Relaxed structures from a DFT study of the Σ17 (334)[1-10] symmetric tilt grain boundary in CsCl-type NiAl

They can include metastable forms and reference structures, such as a clean host or a free molecule. Learned potentials proposed many of the starting structures, and made any amorphous part.

One form of the boundary (50 Al and 50 Ni atoms), relaxed in r2SCAN:
100
Lattice="4.05 0 0 0 11.8076 0 0 0 25.2847" pbc="T T T"
Al 0 1.265 0.188
Ni 2.025 7.183 0.192
Al 2.025 9.617 0.644
Ni 0 3.724 0.667
Ni 2.025 0.215 1.248
Al 0 6.143 1.181
Al 2.025 2.656 1.58
Ni 0 8.583 1.636
Ni 2.025 5.107 2.227
Al 0 11.015 2.223
Al 2.025 7.484 2.606
Ni 0 1.633 2.665
Ni 2.025 9.892 3.031
Al 0 4.106 3.144
Al 2.025 0.535 3.713
Ni 0 6.475 3.691
Ni 2.025 3.018 3.859
Al 0 8.911 4.034
Al 2.025 5.372 4.981
Ni 2.025 7.815 4.965
Al 0 2.185 5.059
Ni 0 11.52 5.2
Al 2.025 10.146 5.537
Ni 2.025 3.224 6.228
Ni 0 6.632 6.273
Ni 0 9.09 6.307
Al 2.025 0.831 6.47
Al 0 4.295 6.901
Al 2.025 7.843 7.364
Ni 0 1.821 7.48
Al 0 11.083 7.746
Ni 2.025 5.362 7.774
Al 2.025 2.895 8.502
Ni 0 8.724 8.635
Al 0 6.338 8.808
Ni 2.025 0.448 8.889
Ni 0 3.922 9.415
Al 2.025 9.842 9.354
Ni 2.025 7.388 9.833
Al 0 1.472 9.898
Al 2.025 4.981 10.339
Ni 0 10.864 10.324
Ni 2.025 2.515 10.87
Al 0 8.425 10.929
Ni 0 6.013 11.309
Al 2.025 0.093 11.368
Al 0 3.589 11.843
Ni 2.025 9.488 11.833
Ni 0 1.145 12.334
Al 2.025 7.032 12.344
Ni 2.025 4.624 12.835
Al 0 10.543 12.831
Al 2.025 2.191 13.286
Ni 0 8.083 13.309
Al 0 5.665 13.823
Ni 2.025 11.593 13.891
Al 2.025 9.151 14.222
Ni 0 3.224 14.278
Al 0 0.792 14.866
Ni 2.025 6.701 14.87
Al 2.025 4.324 15.249
Ni 0 10.174 15.308
Ni 2.025 1.916 15.674
Al 0 7.701 15.786
Ni 0 5.332 16.334
Al 2.025 11.273 16.355
Ni 2.025 8.79 16.501
Al 0 2.897 16.676
Ni 2.025 3.992 17.607
Al 2.025 6.435 17.624
Al 0 9.622 17.701
Ni 0 0.288 17.842
Al 2.025 1.662 18.18
Ni 0 2.717 18.949
Ni 0 5.176 18.915
Ni 2.025 8.584 18.87
Al 2.025 10.977 19.112
Al 0 7.513 19.543
Al 2.025 3.965 20.007
Ni 0 9.986 20.123
Al 0 0.724 20.388
Ni 2.025 6.446 20.417
Al 2.025 8.913 21.145
Ni 0 3.084 21.277
Al 0 5.47 21.45
Ni 2.025 11.36 21.531
Al 2.025 1.965 21.996
Ni 0 7.886 22.058
Ni 2.025 4.42 22.476
Al 0 10.336 22.541
Ni 0 0.943 22.966
Al 2.025 6.827 22.981
Ni 2.025 9.292 23.513
Al 0 3.383 23.572
Ni 0 5.795 23.952
Al 2.025 11.715 24.01
Ni 2.025 2.32 24.476
Al 0 8.218 24.486
Al 2.025 4.775 24.986
Ni 0 10.662 24.977

One form of the boundary (48 Al and 48 Ni atoms), relaxed in r2SCAN:
96
Lattice="4.05 0 0 0 11.8076 0 0 0 24.2685" pbc="T T T"
Al 2.025 1.279 0.203
Al 0 9.633 0.519
Ni 2.025 3.681 0.963
Al 2.025 6.116 1.125
Ni 0 0.257 1.195
Ni 2.025 8.552 1.41
Al 0 2.662 1.837
Al 2.025 10.987 2.052
Ni 0 5.041 2.365
Al 0 7.518 2.411
Ni 2.025 1.534 2.651
Ni 0 10.017 2.988
Al 2.025 3.974 3.433
Ni 2.025 6.502 3.49
Al 0 0.637 3.672
Al 2.025 8.892 3.787
Ni 2.025 11.309 4.546
Ni 0 7.985 4.736
Al 0 5.637 4.79
Ni 0 3.211 5.033
Al 2.025 1.802 5.222
Al 0 10.268 5.513
Ni 2.025 6.724 6.014
Ni 2.025 9.158 6.033
Ni 0 0.757 6.055
Al 2.025 4.293 6.254
Al 0 7.784 7.076
Al 2.025 11.299 7.219
Ni 0 5.221 7.267
Al 0 2.695 7.565
Ni 2.025 8.659 8.293
Al 2.025 6.29 8.381
Ni 0 0.353 8.479
Ni 2.025 3.865 8.698
Al 0 9.799 8.956
Al 2.025 1.456 9.22
Ni 0 7.374 9.527
Al 0 4.92 9.715
Ni 2.025 10.867 9.807
Ni 0 2.506 10.128
Al 2.025 8.407 10.602
Al 0 0.072 10.846
Ni 2.025 5.956 10.802
Al 2.025 3.531 11.148
Ni 0 9.483 11.479
Ni 2.025 1.125 11.74
Al 0 7.051 11.972
Ni 0 4.587 12.116
Al 2.025 10.529 12.338
Al 0 2.174 12.653
Ni 2.025 8.127 13.097
Al 2.025 5.691 13.259
Ni 0 11.551 13.33
Ni 2.025 3.255 13.544
Al 0 9.146 13.971
Al 2.025 0.821 14.186
Al 0 4.289 14.545
Ni 0 6.767 14.499
Ni 2.025 10.274 14.785
Ni 0 1.791 15.122
Ni 2.025 5.305 15.624
Al 2.025 7.833 15.567
Al 0 11.17 15.806
Al 2.025 2.915 15.921
Ni 2.025 0.499 16.68
Ni 0 3.822 16.87
Al 0 6.171 16.925
Ni 0 8.596 17.167
Al 2.025 10.006 17.356
Al 0 1.539 17.647
Ni 2.025 5.084 18.148
Ni 2.025 2.649 18.167
Ni 0 11.05 18.19
Al 2.025 7.515 18.388
Al 0 4.024 19.21
Al 2.025 0.509 19.354
Ni 0 6.586 19.402
Al 0 9.112 19.699
Ni 2.025 3.149 20.427
Al 2.025 5.518 20.515
Ni 0 11.455 20.613
Ni 2.025 7.942 20.832
Al 0 2.009 21.09
Al 2.025 10.352 21.354
Ni 0 4.433 21.662
Al 0 6.888 21.85
Ni 2.025 0.94 21.941
Ni 0 9.302 22.262
Al 2.025 3.401 22.736
Ni 2.025 5.852 22.936
Al 0 11.736 22.98
Al 2.025 8.276 23.282
Ni 0 2.324 23.613
Ni 2.025 10.683 23.874
Al 0 4.756 24.106
Ni 0 7.22 24.25

One form of the boundary (94 Al and 94 Ni atoms), relaxed in r2SCAN:
188
Lattice="8.0999 0 0 4.05 11.8076 0 0 0 23.7574" pbc="T T T"
Al 10.134 10.87 0.264
Ni 4.033 4.934 0.364
Ni 8.095 5.014 0.404
Al 6.073 10.899 0.364
Al 4.048 7.4 0.532
Ni 6.053 1.458 0.614
Ni 2.031 1.531 0.731
Al 8.11 7.445 0.749
Al 6.084 3.956 1.329
Ni 4.032 9.834 1.259
Ni 8.128 9.866 1.317
Al 1.985 3.959 1.417
Ni 6.032 6.404 1.55
Ni 10.179 6.397 1.569
Al 4.036 0.503 1.702
Al 8.114 0.508 1.704
Ni 4.019 2.966 2.365
Al 6.241 8.719 2.433
Al 10.027 8.7 2.419
Ni 8.086 3.117 2.649
Ni 10.129 11.166 2.683
Al 8.164 5.609 2.837
Ni 4.105 7.795 2.777
Ni 6.084 11.266 2.793
Al 4.003 5.41 2.855
Al 6.081 1.787 2.976
Al 2.018 1.884 3.277
Al 4.057 10.129 3.732
Al 8.113 10.261 3.794
Ni 8.054 0.768 4.021
Ni 4.112 0.858 4.023
Ni 2.051 4.218 4.021
Ni 6.05 6.648 3.97
Ni 10.172 6.773 3.982
Al 6.129 4.25 4.249
Al 8.086 7.74 4.767
Ni 6.111 9.187 4.96
Al 4.083 7.747 5.05
Ni 6.119 2.023 5.246
Al 10.155 11.451 5.206
Al 6.06 11.644 5.216
Ni 4.056 5.34 5.334
Ni 8.145 5.387 5.264
Al 3.84 2.894 5.397
Al 8.378 2.889 5.379
Ni 10.076 8.974 5.548
Al 6.106 6.46 6.296
Al 10.129 6.456 6.287
Ni 4.094 0.594 6.439
Ni 8.07 0.628 6.464
Al 4.098 9.936 6.642
Al 8.032 9.914 6.622
Ni 2.05 4.046 6.669
Ni 6.081 3.998 6.747
Al 2.04 1.639 7.261
Ni 8.132 7.479 7.3
Ni 4.04 7.422 7.398
Al 6.073 1.554 7.482
Ni 10.116 10.894 7.63
Ni 6.074 11.015 7.637
Al 4.068 5.03 7.727
Al 8.112 5.055 7.66
Ni 8.125 2.684 8.14
Ni 4.04 2.661 8.184
Al 10.132 8.541 8.19
Al 6.076 8.552 8.167
Ni 6.094 6.107 8.695
Ni 10.136 6.12 8.704
Al 4.056 0.196 8.76
Al 8.091 0.195 8.77
Ni 4.053 9.56 9.129
Ni 8.097 9.578 9.103
Al 2.034 3.684 9.163
Al 6.082 3.667 9.226
Ni 2.03 1.268 9.728
Al 8.112 7.178 9.733
Al 4.061 7.159 9.787
Ni 6.062 1.23 9.875
Ni 8.125 4.735 10.025
Ni 4.046 4.706 10.138
Al 6.072 10.627 10.11
Al 10.128 10.595 10.156
Al 8.098 2.306 10.648
Al 4.047 2.298 10.678
Ni 6.089 8.224 10.724
Ni 10.137 8.195 10.786
Al 2.032 5.781 11.123
Al 6.083 5.779 11.114
Ni 4.034 11.673 11.19
Ni 8.109 11.681 11.178
Ni 2.045 3.328 11.629
Ni 6.043 3.29 11.721
Al 4.061 9.22 11.727
Al 8.108 9.244 11.676
Al 2.016 0.938 12.142
Al 6.077 0.909 12.242
Ni 8.117 6.873 12.243
Ni 4.055 6.794 12.282
Al 8.101 4.408 12.411
Ni 6.097 10.349 12.493
Al 4.04 4.362 12.628
Ni 10.119 10.277 12.61
Ni 8.117 1.974 13.137
Ni 4.022 1.941 13.196
Al 6.066 7.851 13.207
Al 10.165 7.848 13.296
Ni 1.971 5.411 13.448
Ni 6.118 5.403 13.429
Al 4.036 11.299 13.583
Al 8.114 11.305 13.58
Ni 8.131 8.841 14.243
Al 2.123 3.108 14.298
Al 5.909 3.088 14.311
Ni 4.064 8.691 14.528
Ni 2.021 0.641 14.562
Ni 6.066 0.541 14.671
Ni 8.045 4.013 14.656
Al 3.986 6.198 14.716
Al 8.147 6.398 14.734
Al 6.069 10.02 14.854
Al 10.132 9.924 15.156
Al 8.093 1.678 15.61
Al 4.037 1.546 15.673
Ni 6.1 5.159 15.848
Ni 1.978 5.035 15.861
Ni 10.099 7.59 15.899
Ni 8.038 10.95 15.902
Ni 4.096 11.039 15.899
Al 6.021 7.557 16.127
Al 4.064 4.067 16.646
Ni 6.039 2.621 16.839
Al 8.067 4.06 16.929
Al 6.09 0.164 17.095
Al 1.995 0.356 17.084
Ni 4.005 6.421 17.143
Ni 6.031 9.784 17.125
Ni 8.094 6.468 17.213
Al 3.771 8.919 17.257
Al 8.31 8.914 17.276
Ni 2.074 2.834 17.427
Al 6.044 5.347 18.175
Al 2.021 5.351 18.166
Ni 4.08 11.18 18.342
Ni 8.056 11.214 18.318
Al 4.117 1.894 18.5
Al 8.052 1.871 18.52
Ni 10.1 7.762 18.547
Ni 6.069 7.81 18.626
Al 10.11 10.169 19.139
Ni 4.018 4.329 19.179
Ni 8.11 4.385 19.277
Al 6.077 10.254 19.361
Ni 6.075 0.793 19.516
Ni 2.034 0.914 19.509
Al 4.038 6.753 19.538
Al 8.082 6.777 19.606
Al 6.074 3.256 20.046
Ni 4.025 9.124 20.019
Al 2.018 3.266 20.069
Ni 8.11 9.147 20.063
Ni 2.014 5.687 20.583
Ni 6.056 5.701 20.574
Al 4.059 11.612 20.649
Al 8.094 11.611 20.639
Ni 4.052 2.23 20.981
Ni 8.096 2.247 21.008
Al 10.116 8.124 21.042
Al 6.068 8.14 21.105
Al 4.038 4.629 21.612
Ni 10.12 10.54 21.607
Al 8.088 4.648 21.665
Ni 6.088 10.577 21.753
Ni 4.025 7.072 21.903
Al 2.022 1.212 22.035
Al 6.078 1.181 21.989
Ni 8.104 7.101 22.017
Al 4.052 9.502 22.527
Ni 6.061 3.583 22.603
Al 8.103 9.509 22.557
Ni 2.013 3.612 22.665
Al 6.067 6.029 22.993
Al 10.118 6.026 23.001
Ni 4.041 0.127 23.057
Ni 8.116 0.134 23.068
Ni 10.105 8.479 23.508
Al 4.042 2.564 23.555
Al 8.089 2.588 23.606
Ni 6.106 8.518 23.599

One form of the boundary (48 Al and 48 Ni atoms), relaxed in r2SCAN:
96
Lattice="4.05 0 0 0 11.8076 0 0 0 24.246" pbc="T T T"
Ni 0 10.71 0.197
Al 0 1.37 0.297
Ni 2.025 7.254 0.613
Ni 0 3.822 0.773
Al 2.025 9.652 1.255
Ni 2.025 0.286 1.426
Al 0 6.223 1.484
Al 2.025 2.738 1.641
Ni 0 8.623 2.304
Ni 2.025 5.215 2.444
Al 0 11.013 2.627
Ni 0 1.681 2.697
Al 2.025 7.577 3.207
Al 0 4.132 3.276
Al 2.025 0.629 3.779
Ni 2.025 9.968 3.774
Ni 2.025 3.041 3.904
Ni 0 6.471 3.87
Al 0 2.109 5.076
Al 2.025 5.332 5.076
Al 0 8.819 5.076
Ni 0 11.41 5.076
Ni 2.025 3.041 6.248
Ni 0 6.471 6.282
Al 2.025 0.629 6.373
Ni 2.025 9.968 6.378
Al 0 4.132 6.876
Al 2.025 7.577 6.945
Ni 0 1.681 7.456
Al 0 11.013 7.525
Ni 2.025 5.215 7.708
Ni 0 8.623 7.848
Al 2.025 2.738 8.511
Ni 2.025 0.286 8.726
Al 0 6.223 8.669
Al 2.025 9.652 8.897
Ni 0 3.822 9.379
Ni 2.025 7.254 9.54
Al 0 1.37 9.856
Ni 0 10.71 9.955
Al 2.025 4.864 10.236
Al 0 8.316 10.441
Ni 2.025 2.455 10.932
Al 2.025 0 11.138
Ni 0 5.904 11.138
Ni 2.025 9.353 11.343
Al 0 3.491 11.835
Al 2.025 6.944 12.04
Ni 0 1.097 12.32
Al 0 10.438 12.42
Ni 2.025 4.554 12.736
Ni 0 7.986 12.896
Al 2.025 2.156 13.378
Ni 2.025 11.522 13.549
Al 0 5.585 13.607
Al 2.025 9.069 13.764
Ni 0 3.184 14.427
Ni 2.025 6.592 14.567
Al 0 0.794 14.75
Ni 0 10.126 14.82
Al 2.025 4.231 15.33
Al 0 7.676 15.399
Ni 2.025 1.84 15.897
Al 2.025 11.179 15.902
Ni 0 5.337 15.993
Ni 2.025 8.767 16.027
Ni 0 0.397 17.199
Al 0 2.988 17.199
Al 2.025 6.475 17.199
Al 0 9.699 17.199
Ni 0 5.337 18.405
Ni 2.025 8.767 18.371
Ni 2.025 1.84 18.501
Al 2.025 11.179 18.496
Al 0 7.676 18.999
Al 2.025 4.231 19.068
Al 0 0.794 19.648
Ni 0 10.126 19.579
Ni 2.025 6.592 19.831
Ni 0 3.184 19.971
Al 2.025 9.069 20.634
Al 0 5.585 20.792
Ni 2.025 11.522 20.849
Al 2.025 2.156 21.02
Ni 0 7.986 21.502
Ni 2.025 4.554 21.663
Al 0 10.438 21.979
Ni 0 1.097 22.078
Al 2.025 6.944 22.359
Al 0 3.491 22.564
Ni 2.025 9.353 23.055
Al 2.025 0 23.261
Ni 0 5.904 23.261
Ni 2.025 2.455 23.466
Al 0 8.316 23.958
Al 2.025 4.864 24.163

The cleaved cell (50 Al and 50 Ni atoms), relaxed in r2SCAN:
100
Lattice="4.05 0 0 0 11.8076 0 0 0 38.2847" pbc="T T F"
Al 0.001 2.287 6.679
Al 2.026 10.213 7.119
Ni 0.001 11.638 7.151
Ni 2.026 3.292 7.618
Ni 0.001 9.192 7.783
Al 2.026 0.938 7.903
Ni 0.001 6.763 8.308
Al 0.001 4.36 8.436
Al 2.026 7.911 8.803
Ni 0.001 1.782 9.074
Al 0.001 11.094 9.409
Ni 2.026 5.364 9.452
Al 2.026 2.905 9.959
Ni 0.001 8.7 10.114
Ni 2.026 0.453 10.446
Al 0.001 6.316 10.543
Ni 0.001 3.896 10.943
Al 2.026 9.82 10.92
Ni 2.026 7.406 11.42
Al 0.001 1.467 11.463
Al 2.026 4.972 11.932
Ni 0.001 10.85 11.881
Ni 2.026 2.535 12.394
Al 0.001 8.426 12.467
Al 2.026 0.092 12.925
Ni 0.001 6.012 12.965
Al 0.001 3.581 13.402
Ni 2.026 9.474 13.385
Ni 0.001 1.141 13.898
Al 2.026 7.038 13.921
Ni 2.026 4.622 14.413
Al 0.001 10.538 14.387
Al 2.026 2.188 14.837
Ni 0.001 8.08 14.874
Al 0.001 5.659 15.416
Ni 2.026 11.591 15.456
Ni 0.001 3.217 15.839
Al 2.026 9.152 15.78
Al 0.001 0.79 16.421
Ni 2.026 6.696 16.446
Al 2.026 4.314 16.824
Ni 0.001 10.17 16.859
Ni 2.026 1.913 17.237
Al 0.001 7.699 17.356
Ni 0.001 5.325 17.902
Al 2.026 11.276 17.922
Ni 2.026 8.794 18.059
Al 0.001 2.884 18.248
Ni 2.026 3.981 19.179
Al 2.026 6.425 19.19
Al 0.001 9.625 19.262
Ni 0.001 0.275 19.455
Al 2.026 1.655 19.748
Ni 2.026 8.576 20.425
Ni 0.001 2.709 20.529
Ni 0.001 5.166 20.475
Al 2.026 10.97 20.685
Al 0.001 7.505 21.097
Al 2.026 3.943 21.58
Ni 0.001 9.982 21.684
Al 0.001 0.716 21.976
Ni 2.026 6.435 21.968
Al 2.026 8.902 22.701
Ni 0.001 3.064 22.869
Al 0.001 5.451 23
Ni 2.026 11.341 23.114
Al 2.026 1.952 23.59
Ni 0.001 7.873 23.612
Ni 2.026 4.405 24.042
Al 0.001 10.321 24.104
Al 2.026 6.809 24.514
Ni 0.001 0.92 24.554
Ni 2.026 9.27 25.076
Al 0.001 3.363 25.172
Ni 0.001 5.78 25.49
Al 2.026 11.697 25.58
Al 0.001 8.217 26.04
Ni 2.026 2.291 26.076
Al 2.026 4.75 26.532
Ni 0.001 10.656 26.549
Ni 2.026 7.189 26.964
Al 0.001 1.262 27.071
Al 2.026 9.618 27.517
Ni 0.001 3.713 27.595
Al 0.001 6.14 27.997
Ni 2.026 0.202 28.059
Al 2.026 2.641 28.485
Ni 0.001 8.607 28.477
Ni 2.026 5.072 28.979
Al 0.001 11.01 29.096
Al 2.026 7.51 29.366
Ni 0.001 1.637 29.541
Ni 2.026 9.929 29.945
Al 0.001 4.032 30.114
Ni 0.001 6.499 30.45
Al 2.026 0.542 30.487
Ni 2.026 2.975 30.78
Al 0.001 8.947 30.982
Al 2.026 5.449 31.387
Ni 2.026 7.818 31.605

The cleaved cell (50 Al and 50 Ni atoms), relaxed in r2SCAN:
100
Lattice="4.05 0 0 0 11.8076 0 0 0 38.2847" pbc="T T F"
Al 0.001 7.463 6.683
Ni 2.026 7.786 7.539
Al 0.001 2.256 7.574
Al 2.026 10.179 7.804
Al 2.026 5.519 7.906
Ni 0.001 11.622 8.034
Ni 2.026 3.225 8.528
Ni 0.001 9.142 8.521
Al 2.026 0.826 8.853
Ni 0.001 6.697 9.039
Al 0.001 4.288 9.399
Al 2.026 7.937 9.859
Ni 0.001 1.805 9.965
Al 0.001 11.071 10.299
Ni 2.026 5.377 10.388
Al 2.026 2.904 10.904
Ni 0.001 8.728 11.002
Ni 2.026 0.474 11.368
Al 0.001 6.33 11.424
Ni 0.001 3.904 11.882
Al 2.026 9.856 11.854
Ni 2.026 7.415 12.322
Al 0.001 1.473 12.372
Ni 0.001 10.866 12.817
Al 2.026 4.974 12.866
Ni 2.026 2.514 13.326
Al 0.001 8.439 13.373
Al 2.026 0.091 13.852
Ni 0.001 6.023 13.868
Al 0.001 3.592 14.324
Ni 2.026 9.476 14.309
Ni 0.001 1.149 14.805
Al 2.026 7.045 14.84
Ni 2.026 4.627 15.332
Al 0.001 10.546 15.309
Al 2.026 2.197 15.759
Ni 0.001 8.097 15.786
Al 0.001 5.678 16.331
Ni 2.026 11.605 16.382
Al 2.026 9.162 16.706
Ni 0.001 3.236 16.755
Al 0.001 0.807 17.342
Ni 2.026 6.717 17.386
Al 2.026 4.336 17.741
Ni 0.001 10.188 17.785
Ni 2.026 1.935 18.153
Al 0.001 7.724 18.276
Ni 0.001 5.351 18.828
Al 2.026 11.296 18.843
Ni 2.026 8.818 18.991
Al 0.001 2.91 19.158
Ni 2.026 4.011 20.095
Al 2.026 6.456 20.118
Al 0.001 9.649 20.191
Ni 0.001 0.307 20.352
Al 2.026 1.682 20.659
Ni 0.001 2.739 21.432
Ni 0.001 5.2 21.412
Ni 2.026 8.608 21.365
Al 2.026 10.998 21.599
Al 0.001 7.54 22.038
Al 2.026 3.986 22.489
Ni 0.001 10.012 22.621
Al 0.001 0.744 22.875
Ni 2.026 6.472 22.906
Al 2.026 8.932 23.645
Ni 0.001 3.104 23.762
Al 0.001 5.489 23.933
Ni 2.026 11.371 24.019
Al 2.026 1.985 24.476
Ni 0.001 7.898 24.559
Ni 2.026 4.436 24.948
Al 0.001 10.345 25.049
Ni 0.001 0.956 25.427
Al 2.026 6.843 25.476
Ni 2.026 9.293 26.026
Al 0.001 3.402 26.058
Ni 0.001 5.815 26.421
Al 2.026 11.724 26.479
Ni 2.026 2.336 26.956
Al 0.001 8.247 27.019
Al 2.026 4.79 27.464
Ni 0.001 10.679 27.516
Al 0.001 1.293 27.951
Ni 2.026 7.21 27.961
Ni 0.001 3.749 28.448
Al 2.026 9.611 28.446
Ni 2.026 0.24 28.918
Al 0.001 6.155 28.88
Al 2.026 2.691 29.349
Ni 0.001 8.597 29.535
Ni 2.026 5.115 29.974
Al 0.001 11.008 30.042
Ni 0.001 1.662 30.409
Al 2.026 7.543 30.479
Ni 2.026 9.993 30.732
Al 0.001 4.067 30.96
Ni 0.001 6.45 31.134
Al 2.026 0.596 31.34
Ni 2.026 2.935 31.602
